Relaxed structures from a DFT study of In on Si's site at the 30° Shockley partial in Si (Fd-3m)

They can include metastable forms and reference structures, such as a clean host or a free molecule. Learned potentials proposed many of the starting structures, and made any amorphous part.

The defect in the dipole's cell (InSi575, charge -1), relaxed in r2SCAN:
576
Lattice="20.5541 -18.8822 0.9265 19.5229 18.8822 -0.7957 0 0 15.3992" pbc="T T T"
Si 11.993 9.03 -0.318
Si 27.566 9.827 -0.266
Si 16.501 5.887 -0.151
Si 25.384 6.669 -0.175
Si 25.362 9.018 -0.184
Si 14.236 9.804 -0.2
Si 14.263 12.169 -0.178
Si 16.551 3.531 -0.085
Si 23.228 3.528 -0.07
Si 23.174 5.881 -0.124
Si 18.726 6.667 -0.123
Si 18.708 9.023 -0.139
Si 20.931 9.806 -0.134
Si 20.94 12.163 -0.106
Si 23.159 12.949 -0.132
Si 16.503 12.952 -0.115
Si 23.196 15.305 -0.067
Si 21.02 2.74 -0.045
Si 16.565 15.312 -0.045
Si 18.808 16.105 -0.015
Si 12.38 -0.411 0.139
Si 18.913 -0.398 0.081
Si 14.551 0.389 0.067
Si 21.117 0.385 0.061
Si 12.422 -2.778 0.265
Si 25.748 -2.751 0.257
Si 28.083 -6.666 0.405
Si 10.288 -6.035 0.434
Si 10.284 -3.727 0.435
Si 30.316 -3.456 0.447
Si 30.32 -5.842 0.509
Si 8.047 -6.724 0.554
Si 5.878 -2.771 0.669
Si 32.591 -2.719 0.818
Si 5.957 -0.39 0.846
Si 3.794 0.41 0.938
Si 39.579 -0.411 1.073
Si 37.397 0.395 1.125
Si 4.066 2.764 1.161
Si 6.333 3.53 1.242
Si 32.818 -0.373 1.253
Si 6.377 5.894 1.319
Si 33.116 3.602 1.425
Si 33.131 5.943 1.475
Si 8.626 6.648 1.519
Si 28.688 6.748 1.626
Si 28.68 9.078 1.642
Si 10.876 9.839 1.581
Si 9.189 -0.624 1.714
Si 10.951 2.695 1.68
Si 30.901 2.885 1.651
Si 13.137 5.88 1.68
Si 26.501 5.899 1.744
Si 15.359 9.025 1.737
Si 13.174 3.517 1.762
Si 26.546 3.544 1.793
Si 19.843 5.88 1.811
Si 15.369 6.664 1.759
Si 22.06 6.663 1.801
Si 22.038 9.016 1.787
Si 17.591 9.807 1.783
Si 24.254 9.799 1.751
Si 24.254 12.148 1.775
Si 17.609 12.167 1.811
Si 19.839 12.951 1.829
Si 17.68 2.743 1.863
Si 24.346 2.745 1.859
Si 19.897 3.525 1.868
Si 19.893 15.309 1.9
Si 22.118 16.106 1.884
Si 15.594 -0.4 2.041
Si 22.251 -0.402 1.99
Si 28.818 -0.378 1.958
Si 11.247 0.368 2.036
Si 17.799 0.39 2.003
Si 24.447 0.389 1.96
Si 17.969 -16.116 2.093
Si 20.192 -15.319 2.077
Si 20.241 -12.962 2.15
Si 20.174 -3.538 2.115
Si 15.724 -2.753 2.128
Si 22.389 -2.755 2.122
Si 15.819 -12.16 2.201
Si 22.47 -12.178 2.167
Si 15.819 -9.81 2.229
Si 22.486 -9.819 2.197
Si 18.035 -9.028 2.192
Si 24.718 -9.04 2.245
Si 18.013 -6.675 2.18
Si 24.707 -6.678 2.224
Si 13.57 -5.904 2.243
Si 20.229 -5.892 2.171
Si 13.526 -3.551 2.192
Si 26.898 -3.527 2.222
Si 30.885 0.618 2.246
Si 11.386 -9.061 2.349
Si 26.938 -5.89 2.303
Si 9.17 -2.883 2.326
Si 29.123 -2.705 2.306
Si 29.201 -9.853 2.404
Si 11.374 -6.724 2.372
Si 31.45 -6.662 2.465
Si 6.941 -5.953 2.498
Si 6.961 -3.615 2.544
Si 33.7 -5.905 2.658
Si 33.742 -3.538 2.727
Si 7.262 0.367 2.695
Si 36.014 -2.774 2.811
Si 2.735 -0.408 2.86
Si 0.55 0.398 2.911
Si 36.296 -0.418 3.027
Si 34.126 0.38 3.103
Si 7.479 2.707 3.15
Si 34.198 2.762 3.302
Si 32.027 6.714 3.422
Si 9.749 3.434 3.536
Si 29.793 3.72 3.547
Si 9.754 5.825 3.478
Si 29.783 6.03 3.546
Si 11.994 9.029 3.534
Si 11.989 6.649 3.579
Si 14.233 9.812 3.648
Si 27.574 9.828 3.591
Si 14.318 2.737 3.729
Si 27.653 2.77 3.72
Si 16.496 5.88 3.7
Si 23.179 5.884 3.726
Si 18.722 6.664 3.728
Si 25.389 6.676 3.676
Si 18.707 9.021 3.711
Si 25.365 9.027 3.667
Si 20.931 9.806 3.716
Si 14.254 12.181 3.671
Si 20.947 12.163 3.743
Si 16.497 12.953 3.738
Si 23.169 12.95 3.717
Si 21.023 2.742 3.804
Si 16.545 3.524 3.768
Si 23.231 3.53 3.78
Si 16.55 15.313 3.812
Si 23.219 15.308 3.78
Si 18.791 16.105 3.836
Si 18.943 -0.397 3.923
Si 25.52 -0.397 3.92
Si 14.437 0.387 3.948
Si 21.142 0.388 3.906
Si 27.697 0.401 3.857
Si 21.28 -16.115 3.994
Si 16.883 -15.317 4.041
Si 23.521 -15.32 4.02
Si 19.052 -2.751 4.029
Si 12.225 -0.428 4.046
Si 16.915 -12.96 4.108
Si 23.577 -12.961 4.095
Si 19.135 -12.174 4.083
Si 19.144 -9.817 4.113
Si 21.367 -9.034 4.118
Si 21.349 -6.677 4.104
Si 16.9 -5.893 4.106
Si 23.574 -5.898 4.133
Si 16.845 -3.541 4.053
Si 23.523 -3.541 4.068
Si 12.415 -2.773 4.123
Si 25.743 -2.746 4.111
Si 25.819 -12.186 4.161
Si 12.506 -9.836 4.243
Si 25.844 -9.819 4.183
Si 14.711 -9.03 4.163
Si 14.69 -6.681 4.155
Si 28.084 -9.038 4.3
Si 28.092 -6.658 4.254
Si 10.243 -5.912 4.293
Si 10.225 -3.552 4.3
Si 30.343 -3.45 4.292
Si 8.04 -6.712 4.41
Si 30.332 -5.839 4.352
Si 5.921 -2.789 4.512
Si 6.143 -0.429 4.635
Si 32.632 -2.734 4.653
Si 3.94 0.392 4.742
Si 30.936 0.615 4.713
Si 39.507 -0.408 4.947
Si 32.995 -0.401 5.005
Si 37.317 0.394 5.005
Si 4.087 2.757 5.001
Si 6.348 3.521 5.076
Si 6.387 5.889 5.16
Si 33.135 3.608 5.252
Si 33.138 5.947 5.323
Si 30.931 2.868 5.377
Si 8.632 6.648 5.364
Si 10.876 9.844 5.43
Si 10.923 2.681 5.545
Si 13.127 5.869 5.535
Si 28.691 6.733 5.504
Si 28.682 9.068 5.503
Si 13.159 3.502 5.617
Si 26.542 3.546 5.646
Si 26.498 5.899 5.597
Si 15.363 6.658 5.608
Si 22.061 6.664 5.65
Si 15.357 9.02 5.582
Si 22.036 9.016 5.638
Si 17.59 9.804 5.632
Si 24.252 9.797 5.603
Si 24.249 12.146 5.631
Si 28.99 -0.353 5.709
Si 17.684 2.744 5.711
Si 24.343 2.746 5.713
Si 19.9 3.527 5.718
Si 19.844 5.881 5.66
Si 17.612 12.164 5.658
Si 19.842 12.951 5.675
Si 19.897 15.309 5.741
Si 22.126 16.108 5.722
Si 15.626 -0.401 5.847
Si 17.82 0.392 5.827
Si 24.431 0.39 5.835
Si 20.184 -15.319 5.932
Si 22.237 -0.402 5.855
Si 17.957 -16.118 5.951
Si 20.236 -12.961 6.002
Si 15.824 -12.157 6.048
Si 22.465 -12.173 6.019
Si 22.487 -9.814 6.047
Si 18.036 -9.027 6.043
Si 18.012 -6.674 6.033
Si 20.228 -5.892 6.023
Si 13.532 -3.556 6.041
Si 20.172 -3.537 5.966
Si 15.728 -2.755 5.97
Si 22.387 -2.755 5.973
Si 11.09 0.349 5.987
Si 15.821 -9.808 6.079
Si 24.721 -9.032 6.096
Si 24.716 -6.669 6.073
Si 13.574 -5.908 6.085
Si 26.95 -5.876 6.149
Si 26.919 -3.506 6.069
Si 29.158 -2.687 6.143
Si 11.386 -9.068 6.173
Si 11.377 -6.731 6.171
Si 29.202 -9.851 6.252
Si 31.446 -6.655 6.319
Si 9.144 -2.872 6.306
Si 6.932 -5.95 6.357
Si 6.942 -3.615 6.426
Si 33.695 -5.901 6.515
Si 33.735 -3.534 6.596
Si 2.792 -0.405 6.65
Si 36 -2.768 6.672
Si 0.602 0.398 6.71
Si 7.096 0.395 6.651
Si 36.184 -0.403 6.914
Si 9.144 -0.62 6.963
Si 33.983 0.411 7.006
Si 7.45 2.725 7.021
Si 34.163 2.776 7.162
Si 9.746 5.831 7.331
Si 32.027 6.715 7.271
Si 9.733 3.443 7.393
Si 29.849 3.565 7.378
Si 29.821 5.92 7.38
Si 11.984 6.651 7.429
Si 11.992 9.031 7.383
Si 27.563 9.833 7.433
Si 16.5 5.888 7.549
Si 25.384 6.667 7.529
Si 25.362 9.018 7.517
Si 14.235 9.804 7.494
Si 14.262 12.169 7.513
Si 27.834 0.413 7.645
Si 14.331 2.737 7.575
Si 27.664 2.763 7.562
Si 16.551 3.532 7.616
Si 23.23 3.529 7.633
Si 23.173 5.881 7.577
Si 18.725 6.667 7.578
Si 18.706 9.024 7.562
Si 20.93 9.807 7.567
Si 20.938 12.164 7.595
Si 23.158 12.95 7.569
Si 16.502 12.952 7.582
Si 23.194 15.306 7.634
Si 25.622 -0.392 7.729
Si 21.02 2.74 7.655
Si 16.561 15.312 7.657
Si 18.805 16.106 7.68
Si 21.291 -16.115 7.837
Si 12.379 -0.411 7.841
Si 18.909 -0.399 7.781
Si 14.549 0.389 7.769
Si 21.112 0.385 7.761
Si 16.863 -15.32 7.895
Si 23.53 -15.323 7.86
Si 23.582 -12.963 7.938
Si 19.13 -12.175 7.935
Si 16.839 -3.538 7.904
Si 23.531 -3.534 7.914
Si 19.046 -2.752 7.879
Si 16.908 -12.962 7.961
Si 25.824 -12.192 8.005
Si 19.145 -9.818 7.963
Si 25.846 -9.823 8.03
Si 14.705 -9.034 8.014
Si 21.368 -9.032 7.969
Si 14.681 -6.684 8.008
Si 21.354 -6.675 7.953
Si 16.891 -5.892 7.957
Si 23.58 -5.892 7.981
Si 12.422 -2.778 7.965
Si 25.756 -2.742 7.955
Si 12.492 -9.821 8.093
Si 28.084 -9.038 8.149
Si 28.089 -6.657 8.105
Si 10.287 -6.034 8.135
Si 10.284 -3.726 8.136
Si 30.325 -5.832 8.206
Si 30.333 -3.441 8.152
Si 8.045 -6.72 8.254
Si 5.877 -2.769 8.371
Si 32.61 -2.723 8.522
Si 5.955 -0.389 8.548
Si 3.791 0.41 8.639
Si 39.576 -0.408 8.754
Si 37.394 0.396 8.798
Si 32.852 -0.379 8.921
Si 4.065 2.765 8.861
Si 6.333 3.531 8.942
Si 6.377 5.895 9.018
Si 33.112 3.6 9.128
Si 33.132 5.94 9.177
Si 8.626 6.649 9.217
Si 30.903 2.869 9.333
Si 28.696 6.732 9.304
Si 28.683 9.065 9.327
Si 10.874 9.844 9.28
Si 9.187 -0.624 9.418
Si 10.95 2.695 9.38
Si 13.136 5.881 9.381
Si 26.508 5.89 9.441
Si 15.357 9.029 9.436
Si 13.174 3.517 9.462
Si 26.561 3.533 9.503
Si 19.843 5.88 9.511
Si 15.368 6.668 9.459
Si 22.061 6.663 9.502
Si 22.038 9.016 9.488
Si 17.59 9.81 9.484
Si 24.254 9.799 9.451
Si 24.254 12.148 9.475
Si 17.606 12.169 9.512
Si 19.836 12.954 9.529
Si 28.847 -0.37 9.638
Si 24.467 0.387 9.64
Si 17.681 2.743 9.563
Si 24.357 2.743 9.556
Si 19.898 3.525 9.569
Si 19.887 15.312 9.6
Si 22.113 16.107 9.583
Si 15.596 -0.4 9.742
Si 22.265 -0.401 9.675
Si 11.246 0.369 9.737
Si 17.8 0.391 9.704
Si 17.964 -16.116 9.794
Si 20.189 -15.319 9.776
Si 20.24 -12.962 9.848
Si 20.177 -3.537 9.812
Si 15.725 -2.754 9.828
Si 22.393 -2.754 9.818
Si 30.925 0.602 9.82
Si 15.819 -12.16 9.902
Si 22.47 -12.178 9.866
Si 15.82 -9.811 9.928
Si 22.487 -9.818 9.896
Si 18.035 -9.027 9.891
Si 24.719 -9.038 9.943
Si 18.014 -6.674 9.878
Si 24.71 -6.676 9.922
Si 13.569 -5.905 9.941
Si 20.23 -5.891 9.869
Si 13.527 -3.552 9.891
Si 26.905 -3.519 9.92
Si 11.387 -9.064 10.047
Si 26.941 -5.884 10.002
Si 9.17 -2.884 10.027
Si 29.128 -2.695 10.005
Si 29.2 -9.851 10.102
Si 11.375 -6.727 10.07
Si 31.447 -6.655 10.168
Si 6.941 -5.953 10.2
Si 6.961 -3.615 10.245
Si 33.704 -5.917 10.353
Si 33.753 -3.56 10.426
Si 7.259 0.367 10.397
Si 36.015 -2.768 10.513
Si 2.722 -0.406 10.558
Si 0.532 0.398 10.608
Si 36.318 -0.411 10.705
Si 34.156 0.374 10.782
Si 7.478 2.707 10.85
Si 34.182 2.756 11.013
Si 32.026 6.712 11.123
Si 9.748 3.435 11.236
Si 29.805 3.716 11.246
Si 9.753 5.826 11.177
Si 29.781 6.023 11.229
Si 11.992 9.032 11.233
Si 11.988 6.651 11.278
Si 14.232 9.814 11.35
Si 27.58 9.814 11.284
Si 14.318 2.736 11.428
Si 27.671 2.749 11.428
Si 16.495 5.883 11.4
Si 23.184 5.88 11.424
Si 18.722 6.665 11.428
Si 25.396 6.671 11.373
Si 18.706 9.022 11.41
Si 25.369 9.022 11.365
Si 20.931 9.807 11.415
Si 14.251 12.182 11.375
Si 20.945 12.165 11.442
Si 16.494 12.957 11.44
Si 23.167 12.951 11.416
Si 21.029 2.741 11.502
Si 16.544 3.525 11.467
Si 23.238 3.526 11.477
Si 16.546 15.317 11.516
Si 23.216 15.309 11.478
Si 18.787 16.108 11.539
Si 18.954 -0.396 11.619
Si 25.526 -0.399 11.604
Si 14.438 0.386 11.649
Si 21.158 0.388 11.599
Si 27.709 0.374 11.564
Si 21.275 -16.116 11.693
Si 16.868 -15.319 11.743
Si 23.517 -15.322 11.719
Si 19.056 -2.75 11.727
Si 12.227 -0.428 11.746
Si 16.915 -12.96 11.808
Si 23.575 -12.963 11.794
Si 19.134 -12.175 11.782
Si 19.143 -9.817 11.812
Si 21.366 -9.035 11.817
Si 21.348 -6.678 11.802
Si 16.902 -5.892 11.804
Si 23.572 -5.9 11.831
Si 16.848 -3.539 11.752
Si 23.524 -3.543 11.765
Si 12.415 -2.774 11.822
Si 25.743 -2.75 11.809
Si 25.817 -12.188 11.86
Si 12.508 -9.839 11.942
Si 25.843 -9.821 11.882
Si 14.712 -9.029 11.863
Si 14.692 -6.68 11.854
Si 28.083 -9.038 11.999
Si 28.091 -6.659 11.954
Si 10.244 -5.915 11.992
Si 10.225 -3.554 11.999
Si 30.341 -3.431 11.999
Si 8.044 -6.723 12.106
Si 30.328 -5.825 12.054
Si 5.919 -2.79 12.212
Si 6.135 -0.428 12.335
Si 32.657 -2.769 12.355
Si 3.929 0.392 12.442
In 30.965 0.562 12.488
Si 33.207 -0.515 12.704
Si 39.494 -0.405 12.652
Si 37.3 0.392 12.713
Si 4.084 2.756 12.7
Si 6.346 3.521 12.775
Si 6.385 5.888 12.859
Si 33.135 3.648 12.961
Si 33.161 5.972 13.024
Si 30.928 3.001 13.132
Si 8.631 6.647 13.063
Si 10.874 9.845 13.13
Si 10.923 2.681 13.244
Si 13.127 5.87 13.233
Si 28.698 6.722 13.202
Si 28.686 9.058 13.202
Si 13.159 3.502 13.316
Si 26.547 3.542 13.341
Si 26.502 5.895 13.296
Si 15.362 6.66 13.308
Si 22.063 6.662 13.347
Si 15.356 9.022 13.284
Si 22.038 9.015 13.335
Si 17.59 9.805 13.332
Si 24.254 9.796 13.3
Si 24.25 12.145 13.329
Si 17.686 2.744 13.409
Si 24.348 2.743 13.412
Si 19.902 3.526 13.415
Si 19.846 5.881 13.358
Si 17.61 12.165 13.357
Si 19.841 12.952 13.375
Si 19.896 15.31 13.441
Si 22.124 16.108 13.422
Si 15.631 -0.401 13.546
Si 28.86 -0.433 13.492
Si 17.826 0.392 13.524
Si 24.445 0.388 13.531
Si 17.95 -16.12 13.65
Si 20.177 -15.322 13.632
Si 22.248 -0.401 13.554
Si 20.231 -12.966 13.701
Si 22.46 -12.181 13.719
Si 15.839 -12.134 13.747
Si 22.479 -9.824 13.746
Si 18.044 -9.016 13.743
Si 18.017 -6.667 13.733
Si 20.232 -5.888 13.722
Si 13.533 -3.556 13.74
Si 20.177 -3.534 13.665
Si 15.73 -2.755 13.669
Si 22.392 -2.754 13.671
Si 11.09 0.349 13.686
Si 15.831 -9.792 13.779
Si 24.71 -9.048 13.795
Si 24.698 -6.691 13.771
Si 13.575 -5.909 13.784
Si 26.925 -5.909 13.85
Si 26.891 -3.554 13.77
Si 11.387 -9.07 13.872
Si 11.378 -6.733 13.871
Si 29.105 -2.739 13.854
Si 29.201 -9.852 13.951
Si 31.443 -6.654 14.018
Si 9.144 -2.873 14.004
Si 6.935 -5.957 14.053
Si 6.943 -3.62 14.123
Si 33.693 -5.908 14.228
Si 33.737 -3.544 14.305
Si 7.095 0.395 14.348
Si 35.996 -2.763 14.378
Si 2.783 -0.405 14.353
Si 0.591 0.397 14.417
Si 9.144 -0.621 14.659
Si 36.191 -0.403 14.651
Si 33.991 0.403 14.729
Si 7.449 2.725 14.72
Si 34.159 2.775 14.853
Si 9.746 5.831 15.031
Si 32.028 6.72 14.97
Si 9.733 3.443 15.092
Si 29.83 3.605 15.108
Si 29.812 5.947 15.111
Si 11.984 6.651 15.128
Si 14.332 2.736 15.274
Si 27.657 2.764 15.265
Si 27.782 0.41 15.378
Si 21.289 -16.116 15.536
Si 25.59 -0.397 15.461
Si 16.86 -15.322 15.596
Si 23.529 -15.324 15.56
Si 23.58 -12.966 15.638
Si 19.13 -12.176 15.636
Si 16.84 -3.536 15.604
Si 23.525 -3.539 15.617
Si 19.048 -2.751 15.579
Si 16.908 -12.961 15.66
Si 25.822 -12.195 15.705
Si 19.144 -9.818 15.664
Si 25.842 -9.827 15.73
Si 14.707 -9.03 15.714
Si 21.367 -9.035 15.669
Si 14.682 -6.681 15.708
Si 21.351 -6.677 15.653
Si 16.892 -5.89 15.656
Si 23.576 -5.898 15.681
Si 12.493 -9.817 15.795
Si 28.081 -9.045 15.85
